Relaxed structures: Fm-3m LaTe(100) on P63/mmc WB2(0001)

6 cells of LaTe(100) on 16 of WB2(0001), with [03-1] along [10-10]; the film is strained by +4.7% and −4.7% in the plane and +0.2% along its normal. The learned potential PET-MAD placed the film on the substrate, for up to three pairs of terminations. DFT then relaxed up to 6 Å on each side of the interface, with the rest of the substrate held and the rest of the film rigid, and the same atoms of each slab alone.

The interface (128 B, 24 La, 24 Te and 64 W atoms), relaxed in r2SCAN+rVV10:
240
Lattice="-9.0176 5.2063 0 -10.5205 -7.8094 0 0 0 40.32" pbc="T T F"
W -13.525 -6.073 7.42
W -10.52 -6.073 7.42
W -18.034 -3.47 7.42
W -15.028 -3.47 7.42
W -12.022 -3.47 7.42
W -9.017 -3.47 7.42
W -6.011 -3.47 7.42
W -16.531 -0.867 7.42
W -13.525 -0.867 7.42
W -10.52 -0.867 7.42
W -7.514 -0.867 7.42
W -4.508 -0.867 7.42
W -1.502 -0.867 7.42
W -12.022 1.737 7.42
W -9.017 1.737 7.42
W -6.011 1.737 7.42
B -13.525 -4.338 8.909
B -10.519 -4.338 8.909
B -7.513 -4.338 8.909
B -18.033 -1.735 8.909
B -15.027 -1.735 8.909
B -12.022 -1.735 8.909
B -9.016 -1.735 8.909
B -6.01 -1.735 8.909
B -3.004 -1.735 8.909
B -13.525 0.868 8.909
B -10.519 0.868 8.909
B -7.513 0.868 8.909
B -4.507 0.868 8.909
B -1.501 0.868 8.909
B -9.016 3.471 8.909
B -6.01 3.471 8.909
B -10.52 -6.074 9.555
B -15.029 -3.47 9.555
B -12.023 -3.47 9.555
B -9.017 -3.47 9.555
B -6.011 -3.47 9.555
B -16.532 -0.867 9.555
B -13.526 -0.867 9.555
B -10.52 -0.867 9.555
B -7.514 -0.867 9.555
B -4.508 -0.867 9.555
B -1.502 -0.867 9.555
B -12.023 1.736 9.555
B -9.017 1.736 9.555
B -6.011 1.736 9.555
B -3.005 1.736 9.555
B -7.514 4.339 9.555
W -13.526 -4.339 11.149
W -10.52 -4.339 11.149
W -7.514 -4.339 11.149
W -18.035 -1.736 11.149
W -15.029 -1.736 11.149
W -12.023 -1.736 11.149
W -9.017 -1.736 11.149
W -6.011 -1.736 11.149
W -3.005 -1.736 11.149
W -13.526 0.867 11.149
W -10.52 0.867 11.149
W -7.514 0.867 11.149
W -4.508 0.867 11.149
W -1.502 0.867 11.149
W -9.017 3.471 11.149
W -6.011 3.471 11.149
B -10.521 -6.074 12.724
B -12.023 -5.206 12.724
B -9.018 -5.206 12.724
B -15.029 -3.471 12.724
B -12.023 -3.471 12.724
B -9.018 -3.471 12.724
B -6.012 -3.471 12.724
B -16.532 -2.603 12.724
B -13.526 -2.603 12.724
B -10.521 -2.603 12.724
B -7.515 -2.603 12.724
B -4.509 -2.603 12.724
B -16.532 -0.868 12.724
B -13.526 -0.868 12.724
B -10.521 -0.868 12.724
B -7.515 -0.868 12.724
B -4.509 -0.868 12.724
B -1.503 -0.868 12.724
B -15.029 0 12.724
B -12.023 0 12.724
B -9.018 0 12.724
B -6.012 0 12.724
B -3.006 0 12.724
B 0 0 12.724
B -12.023 1.735 12.724
B -9.018 1.735 12.724
B -6.012 1.735 12.724
B -3.006 1.735 12.724
B -10.521 2.603 12.724
B -7.515 2.603 12.724
B -4.509 2.603 12.724
B -7.515 4.339 12.724
W -13.526 -4.339 14.317
W -10.521 -4.339 14.317
W -7.515 -4.339 14.317
W -18.035 -1.735 14.317
W -15.029 -1.735 14.317
W -12.023 -1.735 14.317
W -9.018 -1.735 14.317
W -6.012 -1.735 14.317
W -3.006 -1.735 14.317
W -13.526 0.868 14.317
W -10.521 0.868 14.317
W -7.515 0.868 14.317
W -4.509 0.868 14.317
W -1.503 0.868 14.317
W -9.018 3.471 14.317
W -6.012 3.471 14.317
B -13.525 -6.072 15.918
B -10.52 -6.074 15.924
B -15.03 -3.469 15.92
B -12.021 -3.471 15.918
B -9.018 -3.468 15.929
B -6.016 -3.468 15.913
B -16.535 -0.865 15.918
B -13.526 -0.869 15.908
B -10.517 -0.867 15.923
B -7.517 -0.865 15.924
B -4.508 -0.866 15.909
B -1.499 -0.866 15.921
B -12.02 1.735 15.911
B -9.016 1.737 15.929
B -6.014 1.739 15.917
B -7.516 4.34 15.925
B -16.535 -4.332 16.549
B -13.527 -4.338 16.548
B -18.033 -1.734 16.546
B -15.036 -1.734 16.543
B -12.018 -1.732 16.545
B -6.016 -1.73 16.544
B -3.004 -1.731 16.542
B -13.528 0.867 16.539
B -4.512 0.871 16.539
B -12.023 -6.941 16.554
B -10.519 -4.34 16.554
B -7.52 -4.335 16.552
B -9.015 -1.735 16.554
B -10.518 0.867 16.553
B -7.515 0.868 16.552
B -9.015 3.468 16.557
W -10.508 -6.081 18.114
W -18.036 -3.453 18.112
W -15.027 -3.463 18.102
W -12.017 -3.463 18.097
W -9.027 -3.462 18.125
W -6.007 -3.471 18.089
W -16.534 -0.872 18.1
W -13.53 -0.871 18.083
W -10.512 -0.867 18.109
W -7.519 -0.857 18.109
W -4.507 -0.858 18.082
W -1.502 -0.86 18.103
W -12.024 1.736 18.089
W -9.011 1.725 18.126
W -6.011 1.732 18.096
W -3.014 1.731 18.102
B -12.03 -5.211 19.642
B -15.027 -5.203 19.725
B -9.018 -5.198 19.749
B -16.526 -4.33 19.658
B -13.524 -4.339 19.726
B -10.534 -4.343 19.727
B -7.508 -4.329 19.701
B -13.525 -2.602 19.705
B -7.503 -2.604 19.724
B -4.506 -2.602 19.696
B -18.025 -1.726 19.746
B -15.023 -1.726 19.717
B -12.034 -1.735 19.707
B -5.995 -1.737 19.669
B -3.017 -1.738 19.679
B -15.014 0.008 19.674
B -12.044 0.008 19.658
B -5.994 0.006 19.704
B -3.018 -0.002 19.715
B -0.003 -0.001 19.741
B -13.527 0.87 19.687
B -10.535 0.867 19.738
B -4.511 0.877 19.699
B -10.526 2.593 19.69
B -7.506 2.61 19.717
B -16.523 -2.596 19.782
B -10.535 -2.606 19.765
B -9.015 -1.729 19.793
B -9.018 0.003 19.792
B -7.495 0.873 19.775
B -1.512 0.863 19.785
B -9.021 3.468 19.752
La -1.788 -1.309 22.07
La -6.916 -1.111 22.093
La -11.18 -0.633 22.107
La -16.272 -0.46 22.062
La -11.904 -4.884 22.23
La -6.169 3.106 22.24
Te -13.543 1.738 23.035
Te -9.273 -3.134 23.137
Te -14.044 -2.622 23.126
Te -4.022 0.853 23.133
Te -8.813 1.379 23.144
Te -18.8 -2.184 23.171
Te -11.914 -4.998 26.183
Te -6.662 -1.091 26.177
Te -11.41 -0.66 26.175
Te -16.172 -0.228 26.195
La -13.544 1.729 26.201
Te -6.155 3.245 26.184
Te -10.913 3.684 26.2
La -9.283 -3.047 26.301
La -14.044 -2.61 26.285
La -18.803 -2.177 26.319
La -4.025 0.858 26.288
La -8.789 1.295 26.306
Te -9.285 -3.044 29.454
Te -14.044 -2.61 29.454
Te -18.803 -2.176 29.454
Te -4.025 0.861 29.454
Te -8.784 1.295 29.454
Te -13.543 1.729 29.454
La -11.916 -4.997 29.581
La -6.656 -1.092 29.581
La -11.415 -0.658 29.581
La -16.175 -0.224 29.581
La -6.155 3.247 29.581
La -10.914 3.681 29.581
La -9.285 -3.042 32.529
La -14.045 -2.608 32.529
La -18.804 -2.174 32.529
La -4.025 0.863 32.529
La -8.784 1.297 32.529
La -13.544 1.73 32.529
Te -11.915 -4.996 32.922
Te -6.655 -1.091 32.922
Te -11.415 -0.657 32.922
Te -16.174 -0.223 32.922
Te -6.154 3.248 32.922
Te -10.914 3.681 32.922

The strained slab of Fm-3m LaTe(100) alone (24 La and 24 Te atoms), relaxed in r2SCAN+rVV10:
48
Lattice="-9.0176 5.2063 0 -10.5205 -7.8094 0 0 0 23.04" pbc="T T F"
Te -9.283 -3.048 6.503
Te -14.042 -2.614 6.503
Te -18.802 -2.18 6.503
Te -4.023 0.857 6.503
Te -8.782 1.291 6.503
Te -13.541 1.725 6.503
La -11.913 -4.999 6.92
La -6.653 -1.094 6.92
La -11.412 -0.66 6.92
La -16.171 -0.226 6.92
La -6.152 3.244 6.92
La -10.911 3.678 6.92
La -9.283 -3.049 9.83
La -14.042 -2.615 9.83
La -18.802 -2.181 9.83
La -4.023 0.856 9.83
La -8.782 1.29 9.83
La -13.541 1.724 9.83
Te -11.912 -5.001 10.015
Te -6.652 -1.096 10.015
Te -11.411 -0.663 10.015
Te -16.17 -0.229 10.015
Te -6.151 3.242 10.015
Te -10.91 3.676 10.015
Te -9.28 -3.043 13.068
Te -14.039 -2.609 13.068
Te -18.798 -2.176 13.068
Te -4.019 0.861 13.068
Te -8.779 1.295 13.068
Te -13.538 1.729 13.068
La -11.911 -4.996 13.195
La -6.651 -1.091 13.195
La -11.41 -0.657 13.195
La -16.169 -0.224 13.195
La -6.15 3.247 13.195
La -10.909 3.681 13.195
La -9.28 -3.041 16.144
La -14.039 -2.608 16.144
La -18.799 -2.174 16.144
La -4.02 0.863 16.144
La -8.779 1.297 16.144
La -13.538 1.731 16.144
Te -11.91 -4.995 16.537
Te -6.65 -1.09 16.537
Te -11.409 -0.657 16.537
Te -16.168 -0.223 16.537
Te -6.149 3.248 16.537
Te -10.908 3.682 16.537

The interface (128 B, 24 La, 24 Te and 64 W atoms), relaxed in r2SCAN+rVV10:
240
Lattice="-9.0176 5.2063 0 -10.5205 -7.8094 0 0 0 38.4" pbc="T T F"
B -10.52 -6.076 6.781
B -12.021 -5.208 6.794
B -9.016 -5.208 6.794
B -15.028 -3.473 6.781
B -12.022 -3.473 6.781
B -9.017 -3.473 6.781
B -6.011 -3.473 6.781
B -16.53 -2.605 6.794
B -13.524 -2.605 6.794
B -10.519 -2.605 6.794
B -7.513 -2.605 6.794
B -4.507 -2.605 6.794
B -16.531 -0.87 6.781
B -13.525 -0.87 6.781
B -10.52 -0.87 6.781
B -7.514 -0.87 6.781
B -4.508 -0.87 6.781
B -1.502 -0.87 6.781
B -15.027 -0.002 6.794
B -12.021 -0.002 6.794
B -9.016 -0.002 6.794
B -6.01 -0.002 6.794
B -3.004 -0.002 6.794
B -12.022 1.734 6.781
B -9.017 1.734 6.781
B -6.011 1.734 6.781
B -3.005 1.734 6.781
B -10.519 2.602 6.794
B -7.513 2.602 6.794
B -4.507 2.602 6.794
B -7.514 4.337 6.781
B -9.016 5.205 6.794
W -12.02 -6.941 8.36
W -16.529 -4.337 8.36
W -13.523 -4.338 8.36
W -10.517 -4.338 8.36
W -7.511 -4.338 8.36
W -18.032 -1.734 8.36
W -15.026 -1.734 8.36
W -12.02 -1.734 8.36
W -9.014 -1.734 8.36
W -6.009 -1.734 8.36
W -3.003 -1.734 8.36
W -13.523 0.869 8.36
W -10.517 0.869 8.36
W -7.511 0.869 8.36
W -4.506 0.869 8.36
W -9.014 3.472 8.36
B -10.52 -6.075 9.948
B -15.029 -3.472 9.948
B -12.023 -3.472 9.948
B -9.017 -3.472 9.948
B -6.011 -3.472 9.948
B -16.532 -0.868 9.948
B -13.526 -0.868 9.948
B -10.52 -0.868 9.948
B -7.514 -0.868 9.948
B -4.508 -0.869 9.948
B -1.503 -0.868 9.948
B -12.023 1.735 9.948
B -9.017 1.735 9.948
B -6.011 1.735 9.948
B -3.006 1.735 9.948
B -7.514 4.338 9.948
B -13.526 -4.341 10.598
B -10.521 -4.341 10.598
B -7.515 -4.341 10.598
B -18.035 -1.738 10.598
B -15.029 -1.738 10.598
B -12.023 -1.738 10.598
B -9.018 -1.738 10.598
B -6.012 -1.738 10.598
B -3.006 -1.738 10.598
B -13.526 0.865 10.598
B -10.521 0.865 10.598
B -7.515 0.865 10.598
B -4.509 0.865 10.598
B -1.503 0.865 10.598
B -9.018 3.468 10.598
B -6.012 3.468 10.598
W -10.521 -6.074 12.159
W -15.029 -3.471 12.159
W -12.023 -3.471 12.159
W -9.018 -3.471 12.159
W -6.012 -3.471 12.159
W -16.532 -0.868 12.159
W -13.526 -0.868 12.159
W -10.521 -0.868 12.159
W -7.515 -0.868 12.159
W -4.509 -0.868 12.159
W -1.503 -0.868 12.159
W -12.023 1.735 12.159
W -9.018 1.735 12.159
W -6.012 1.735 12.159
W -3.006 1.735 12.159
W -7.515 4.339 12.159
B -12.023 -5.206 13.752
B -9.018 -5.206 13.752
B -13.526 -4.339 13.752
B -10.521 -4.339 13.752
B -7.515 -4.339 13.752
B -16.532 -2.603 13.752
B -13.526 -2.603 13.752
B -10.521 -2.603 13.752
B -7.515 -2.603 13.752
B -4.509 -2.603 13.752
B -18.035 -1.735 13.752
B -15.029 -1.735 13.752
B -12.023 -1.735 13.752
B -9.018 -1.735 13.752
B -6.012 -1.735 13.752
B -3.006 -1.735 13.752
B -15.029 0 13.752
B -12.023 0 13.752
B -9.018 0 13.752
B -6.012 0 13.752
B -3.006 0 13.752
B 0 0 13.752
B -13.526 0.868 13.752
B -10.521 0.868 13.752
B -7.515 0.868 13.752
B -4.509 0.868 13.752
B -1.503 0.868 13.752
B -10.521 2.603 13.752
B -7.515 2.603 13.752
B -4.509 2.603 13.752
B -9.018 3.471 13.752
B -6.012 3.471 13.752
W -10.519 -6.076 15.339
W -9.012 -3.479 15.344
W -6.017 -3.472 15.35
W -10.533 -0.855 15.349
W -7.508 -0.86 15.344
W -4.517 -0.868 15.349
W -9.029 1.735 15.344
W -6.019 1.73 15.341
W -3.009 1.737 15.34
W -7.512 4.337 15.346
W -15.03 -3.472 15.351
W -12.017 -3.471 15.357
W -16.529 -0.87 15.358
W -13.526 -0.872 15.351
W -1.505 -0.856 15.353
W -12.023 1.737 15.351
B -9.022 -1.736 16.924
B -12.023 -6.913 16.964
B -13.528 -4.351 16.962
B -10.491 -4.357 16.959
B -7.493 -4.348 16.982
B -18.032 -1.737 16.964
B -15.017 -1.742 16.968
B -12.028 -1.727 16.968
B -6.009 -1.749 16.965
B -3.019 -1.734 16.962
B -13.525 0.868 16.993
B -10.529 0.889 16.979
B -7.539 0.886 16.956
B -4.514 0.87 16.961
B -6.008 3.448 16.963
B -9.02 3.468 16.957
B -10.498 -6.081 17.606
B -15.019 -3.501 17.598
B -11.998 -3.473 17.586
B -8.994 -3.509 17.581
B -6.014 -3.465 17.617
B -16.524 -0.861 17.61
B -13.53 -0.88 17.616
B -7.517 -0.851 17.57
B -4.515 -0.881 17.594
B -10.545 -0.832 17.587
B -1.514 -0.822 17.58
B -9.034 1.747 17.609
B -6.026 1.732 17.591
B -3.025 1.74 17.601
B -12.024 1.751 17.615
B -7.511 4.301 17.584
W -9.022 -1.741 19.005
W -12.037 -6.879 19.105
W -13.458 -4.307 19.087
W -10.481 -4.324 19.098
W -17.991 -1.816 19.08
W -15.052 -1.793 19.094
W -11.98 -1.765 19.105
W -6.055 -1.699 19.099
W -2.971 -1.677 19.082
W -4.565 0.841 19.088
W -13.52 0.877 19.117
W -7.547 0.856 19.095
W -5.999 3.422 19.103
W -9.069 3.539 19.069
W -7.495 -4.351 19.16
W -10.543 0.88 19.162
Te -11.793 -3.536 21.512
Te -6.261 0.066 21.523
Te -16.32 -2.961 21.555
Te -1.71 -0.465 21.565
La -9.023 -1.729 21.687
La -4.377 -2.427 21.833
La -8.2 2.61 21.849
La -9.804 -6.033 21.858
La -14.306 -5.614 21.873
La -13.65 -1.03 21.878
Te -7.121 -4.218 21.998
Te -10.897 0.774 22.004
La -11.678 -3.735 24.911
La -16.39 -3.233 24.94
La -6.35 0.289 24.902
Te -9.012 -1.725 24.991
La -1.641 -0.21 24.959
Te -9.522 -6.085 25.123
Te -14.274 -5.628 25.119
La -6.888 -4.132 25.071
Te -4.276 -2.148 25.099
Te -13.754 -1.304 25.12
La -11.144 0.674 25.073
Te -8.513 2.634 25.116
Te -6.886 -4.113 28.22
Te -11.645 -3.679 28.22
Te -16.405 -3.245 28.22
Te -1.626 -0.208 28.22
Te -6.385 0.226 28.22
Te -11.144 0.66 28.22
La -9.518 -6.065 28.347
La -14.277 -5.631 28.347
La -4.257 -2.161 28.347
La -9.017 -1.727 28.347
La -13.776 -1.293 28.347
La -8.516 2.612 28.347
La -6.887 -4.111 31.296
La -11.646 -3.677 31.296
La -16.405 -3.243 31.296
La -1.626 -0.206 31.296
La -6.386 0.228 31.296
La -11.145 0.662 31.296
Te -9.517 -6.064 31.689
Te -14.276 -5.631 31.689
Te -4.256 -2.16 31.689
Te -9.016 -1.726 31.689
Te -13.775 -1.292 31.689
Te -8.515 2.613 31.689
